Relaxed surfaces of CaIrO3 (Cmcm)

Miller indices refer to the conventional cell with roughly a = 3.1 Å, b = 9.9 Å, c = 7.3 Å. A slab's termination, or an adsorbate's site, needn't be the most stable one. Unless it was free, the lattice is the bulk crystal's, which may come from another functional.

A (130) slab with CO added as an adsorbate (CCa16Ir16O49, net moment 0.9 μB), relaxed in r2SCAN with the first 40 atoms held:
82
Lattice="6.8203 0 0 0 14.5759 0 0 0 22.9968" pbc="T T F"
O 4.152 1.822 6.242
O 4.152 9.11 6.242
Ca 1.765 1.822 6.346
Ca 1.765 9.11 6.346
O 6.565 0.346 6.539
O 6.565 3.298 6.539
O 6.565 7.634 6.539
O 6.565 10.586 6.539
Ir 4.71 0.05 6.886
Ir 4.71 3.594 6.886
Ir 4.71 7.337 6.886
Ir 4.71 10.882 6.886
O 2.665 3.936 7.114
O 2.665 6.996 7.114
O 2.665 11.224 7.114
O 2.665 14.284 7.114
Ca 0.773 5.466 7.227
Ca 0.773 12.754 7.227
O 5.215 5.466 7.412
O 5.215 12.754 7.412
O 1.863 1.822 8.592
Ca 6.379 1.822 8.573
O 1.863 9.11 8.592
Ca 6.379 9.11 8.573
O 4.376 0.339 8.831
O 4.376 3.305 8.831
O 4.376 7.627 8.831
O 4.376 10.593 8.831
Ir 2.408 3.654 9.109
Ir 2.408 7.278 9.109
Ir 2.408 10.942 9.109
Ir 2.408 14.566 9.109
O 0.432 4 9.376
O 0.432 6.932 9.376
O 0.432 11.288 9.376
O 0.432 14.22 9.376
O 2.987 5.466 9.624
O 2.987 12.754 9.624
Ca 5.347 5.466 9.656
Ca 5.347 12.754 9.656
O 6.432 1.827 10.872
Ca 4.089 1.869 10.855
Ca 4.077 9.114 10.865
O 6.445 9.113 10.877
O 2.163 0.37 11.11
O 2.129 3.244 11.077
O 2.17 7.662 11.102
O 2.164 10.565 11.112
Ir 0.197 0.013 11.394
Ir 0.172 3.643 11.394
Ir 0.212 7.302 11.381
Ir 0.202 10.924 11.392
O 4.984 4.03 11.701
O 5.065 6.976 11.658
O 5.054 11.262 11.673
O 5.054 14.229 11.672
Ca 3.073 5.408 11.932
O 0.743 5.467 11.9
O 0.741 12.758 11.929
Ca 3.037 12.757 11.931
O 4.254 1.784 13.093
O 4.214 9.087 13.136
Ca 1.879 1.838 13.282
Ca 1.849 9.101 13.305
O 6.766 0.29 13.388
O 6.81 3.306 13.365
O 6.794 7.608 13.362
O 6.766 10.626 13.389
Ir 4.776 7.206 13.59
Ir 4.739 10.969 13.615
Ir 4.732 14.505 13.62
Ir 4.823 3.593 13.773
O 2.813 3.972 13.784
O 2.896 6.936 13.918
O 2.867 11.254 13.933
O 2.865 14.227 13.957
Ca 0.967 5.435 14.147
Ca 0.858 12.758 14.167
O 5.364 5.507 14.261
O 5.26 12.73 14.263
C 4.834 3.143 15.527
O 4.859 2.85 16.643
